Relaxed structures: Fm-3m SnTe(110) on R-3 CaSnO3(10-14)

3 cells of SnTe(110) on 2 of CaSnO3(10-14), with [1-1-2] along [20-2-1]; the film is strained by +4.9% and +0.3% in the plane and −1.5% along its normal. The learned potential PET-MAD placed the film on the substrate, for up to three pairs of terminations. DFT then relaxed up to 6 Å on each side of the interface, with the rest of the substrate held and the rest of the film rigid, and the same atoms of each slab alone.

The interface (28 Ca, 84 O, 58 Sn and 30 Te atoms), relaxed in r2SCAN+rVV10:
200
Lattice="0 8.1387 0 -11.0071 0 0 0 0 56" pbc="T T F"
O -7.175 0.21 7.013
O -1.672 0.21 7.013
O -5.943 5.6 7.638
O -0.439 5.6 7.638
O -10.097 1.284 7.723
O -4.594 1.284 7.723
Sn -5.58 7.565 7.982
Sn -0.076 7.565 7.982
Ca -5.519 3.33 8.093
Ca -0.016 3.33 8.093
Ca -8.089 5.326 8.397
Ca -2.586 5.326 8.397
Sn -8.277 0.902 8.535
Sn -2.774 0.902 8.535
O -7.645 2.914 8.735
O -2.141 2.914 8.735
O -9.254 7.175 8.865
O -3.751 7.175 8.865
O -6.677 8.088 9.631
O -1.174 8.088 9.631
O -9.879 4.163 9.863
O -4.376 4.163 9.863
O -8.917 1.298 10.538
O -3.414 1.298 10.538
O -7.302 5.09 10.589
O -1.799 5.09 10.589
Sn -8.264 3.206 10.804
Sn -2.76 3.206 10.804
Ca -8.27 7.132 11.071
Ca -2.766 7.132 11.071
Ca -10.997 0.783 11.337
Ca -5.494 0.783 11.337
Sn -11.003 4.688 11.514
Sn -5.499 4.688 11.514
O -6.463 2.817 11.724
O -0.96 2.817 11.724
O -10.348 6.604 11.828
O -4.845 6.604 11.828
O -9.379 3.708 12.474
O -3.876 3.708 12.474
O -7.131 7.909 12.855
O -1.628 7.909 12.855
O -6.17 5.008 13.515
O -0.666 5.008 13.515
O -10.046 0.671 13.576
O -4.542 0.671 13.576
Sn -5.504 6.93 13.806
Sn 0 6.93 13.806
Ca -5.504 2.704 14.002
Ca 0 2.704 14.002
Ca -8.255 4.496 14.305
Ca -2.752 4.496 14.305
Sn -8.255 0.269 14.501
Sn -2.752 0.269 14.501
O -9.217 6.528 14.731
O -3.713 6.528 14.731
O -7.589 2.191 14.793
O -2.086 2.191 14.793
O -6.628 7.429 15.452
O -1.124 7.429 15.452
O -9.883 3.492 15.833
O -4.379 3.492 15.833
O -8.921 0.591 16.493
O -3.418 0.591 16.493
O -7.294 4.393 16.554
O -1.79 4.393 16.554
Sn -8.255 2.513 16.784
Sn -2.752 2.513 16.784
Ca -8.255 6.425 16.98
Ca -2.752 6.425 16.98
Ca -5.504 0.079 17.283
Ca 0 0.079 17.283
Sn -5.504 3.991 17.479
Sn 0 3.991 17.479
O -6.465 2.111 17.709
O -0.962 2.111 17.709
O -10.341 5.913 17.77
O -4.838 5.913 17.77
O -9.379 3.012 18.43
O -3.876 3.012 18.43
O -7.131 7.213 18.811
O -1.628 7.213 18.811
O -6.17 4.312 19.47
O -0.666 4.312 19.47
O -10.046 8.114 19.532
O -4.542 8.114 19.532
Sn -5.504 6.234 19.761
Sn 0 6.234 19.761
Ca -5.504 2.008 19.958
Ca 0 2.008 19.958
Ca -8.255 3.8 20.261
Ca -2.752 3.8 20.261
Sn -8.255 7.713 20.457
Sn -2.752 7.713 20.457
O -7.589 1.496 20.748
O -2.086 1.496 20.748
O -9.217 5.833 20.687
O -3.713 5.833 20.687
O -6.628 6.734 21.407
O -1.124 6.734 21.407
O -9.883 2.796 21.788
O -4.379 2.796 21.788
O -8.919 8.047 22.438
O -3.396 8.036 22.439
O -7.289 3.686 22.533
O -1.798 3.696 22.535
Sn -8.261 1.823 22.749
Sn -2.755 1.819 22.737
Ca -8.26 5.718 22.916
Ca -2.751 5.73 22.942
Ca -11.001 7.543 23.182
Ca -5.49 7.524 23.172
Sn -11.003 3.301 23.436
Sn -5.5 3.287 23.457
O -6.467 1.413 23.675
O -0.949 1.432 23.66
O -10.364 5.222 23.667
O -4.835 5.194 23.711
O -3.893 2.311 24.384
O -9.377 2.372 24.403
O -7.085 6.556 24.632
O -1.566 6.545 24.714
O -4.485 7.452 25.339
O -10.02 7.462 25.411
O -6.113 3.607 25.518
O -0.64 3.638 25.487
Sn -10.95 5.589 25.653
Sn -5.457 5.595 25.695
Ca -5.664 1.152 25.879
Ca -0.058 1.253 25.881
Ca -2.744 3.086 26.144
Ca -8.229 3.148 26.26
Sn -8.174 7.069 26.283
Sn -2.712 7.126 26.297
O -2.205 0.891 26.51
O -9.153 5.206 26.477
O -3.596 5.202 26.499
O -7.8 0.892 26.612
O -6.502 6.386 27.214
O -1.028 6.216 27.315
Sn -1.804 5.027 28.869
Te -10.895 1.771 29.129
Te -3.683 7.214 29.231
Sn -9.273 7.522 29.212
Sn -5.652 1.955 29.319
Te -7.332 4.279 29.254
Te -10.9 5.86 31.1
Te -7.289 0.3 31.216
Sn -1.874 0.502 31.156
Sn -9.217 3.211 31.223
Sn -5.546 5.784 31.188
Te -3.702 2.991 31.268
Te -3.583 7.059 33.545
Te -10.945 1.626 33.621
Sn -5.489 1.948 33.553
Te -7.258 4.369 33.59
Sn -1.881 4.639 33.592
Sn -9.223 7.357 33.635
Te -7.274 0.315 35.724
Sn -1.77 0.315 35.724
Sn -9.108 3.027 35.724
Te -3.605 3.027 35.724
Te -10.943 5.74 35.724
Sn -5.439 5.74 35.724
Te -10.943 1.671 37.931
Sn -5.439 1.671 37.931
Te -7.274 4.384 37.931
Sn -1.77 4.384 37.931
Sn -9.108 7.097 37.931
Te -3.605 7.097 37.931
Te -7.274 0.315 40.138
Sn -1.77 0.315 40.138
Sn -9.108 3.027 40.138
Te -3.605 3.027 40.138
Te -10.943 5.74 40.138
Sn -5.439 5.74 40.138
Te -10.943 1.671 42.345
Sn -5.439 1.671 42.345
Te -7.274 4.384 42.345
Sn -1.77 4.384 42.345
Sn -9.108 7.097 42.345
Te -3.605 7.097 42.345
Te -7.274 0.315 44.552
Sn -1.77 0.315 44.552
Sn -9.108 3.027 44.552
Te -3.605 3.027 44.552
Te -10.943 5.74 44.552
Sn -5.439 5.74 44.552
Te -10.885 1.607 46.945
Te -7.215 4.32 46.945
Te -3.546 7.033 46.945
Sn -5.434 1.672 46.968
Sn -1.765 4.385 46.968
Sn -9.103 7.098 46.968
Sn -1.881 0.505 48.915
Sn -9.22 3.218 48.915
Sn -5.551 5.931 48.915
Te -7.199 0.187 48.977
Te -3.53 2.9 48.977
Te -10.868 5.613 48.977

The strained slab of Fm-3m SnTe(110) alone (30 Sn and 30 Te atoms), relaxed in r2SCAN+rVV10:
60
Lattice="0 8.1387 0 -11.0071 0 0 0 0 33.6" pbc="T T F"
Te -10.997 1.667 6.868
Te -7.328 4.38 6.869
Te -3.658 7.093 6.869
Sn -5.67 2.008 6.996
Sn -1.999 4.72 6.994
Sn -9.339 7.434 6.995
Sn -1.889 0.446 8.856
Sn -9.228 3.158 8.857
Sn -5.558 5.871 8.857
Te -7.314 0.368 8.958
Te -3.645 3.082 8.959
Te -10.983 5.794 8.959
Te -10.987 1.672 11.322
Te -7.319 4.384 11.322
Te -3.649 7.097 11.322
Sn -5.622 1.968 11.368
Sn -1.952 4.681 11.368
Sn -9.291 7.394 11.368
Te -7.342 0.396 13.47
Sn -1.839 0.396 13.47
Sn -9.177 3.109 13.47
Te -3.673 3.109 13.47
Sn -5.508 5.822 13.47
Te -0.004 5.822 13.47
Sn -5.508 1.752 15.677
Te -0.004 1.752 15.677
Te -7.342 4.465 15.677
Sn -1.839 4.465 15.677
Sn -9.177 7.178 15.677
Te -3.673 7.178 15.677
Te -7.342 0.396 17.884
Sn -1.839 0.396 17.884
Sn -9.177 3.109 17.884
Te -3.673 3.109 17.884
Sn -5.508 5.822 17.884
Te -0.004 5.822 17.884
Sn -5.508 1.752 20.091
Te -0.004 1.752 20.091
Te -7.342 4.465 20.091
Sn -1.839 4.465 20.091
Sn -9.177 7.178 20.091
Te -3.673 7.178 20.091
Te -7.342 0.396 22.298
Sn -1.839 0.396 22.298
Sn -9.177 3.109 22.298
Te -3.673 3.109 22.298
Sn -5.508 5.822 22.298
Te -0.004 5.822 22.298
Te -10.953 1.689 24.691
Sn -5.502 1.754 24.714
Te -7.284 4.402 24.691
Sn -1.833 4.466 24.714
Te -3.615 7.114 24.691
Sn -9.171 7.179 24.714
Te -7.267 0.268 26.724
Sn -1.95 0.587 26.661
Te -3.598 2.981 26.724
Sn -9.288 3.3 26.661
Te -10.936 5.694 26.724
Sn -5.619 6.013 26.661
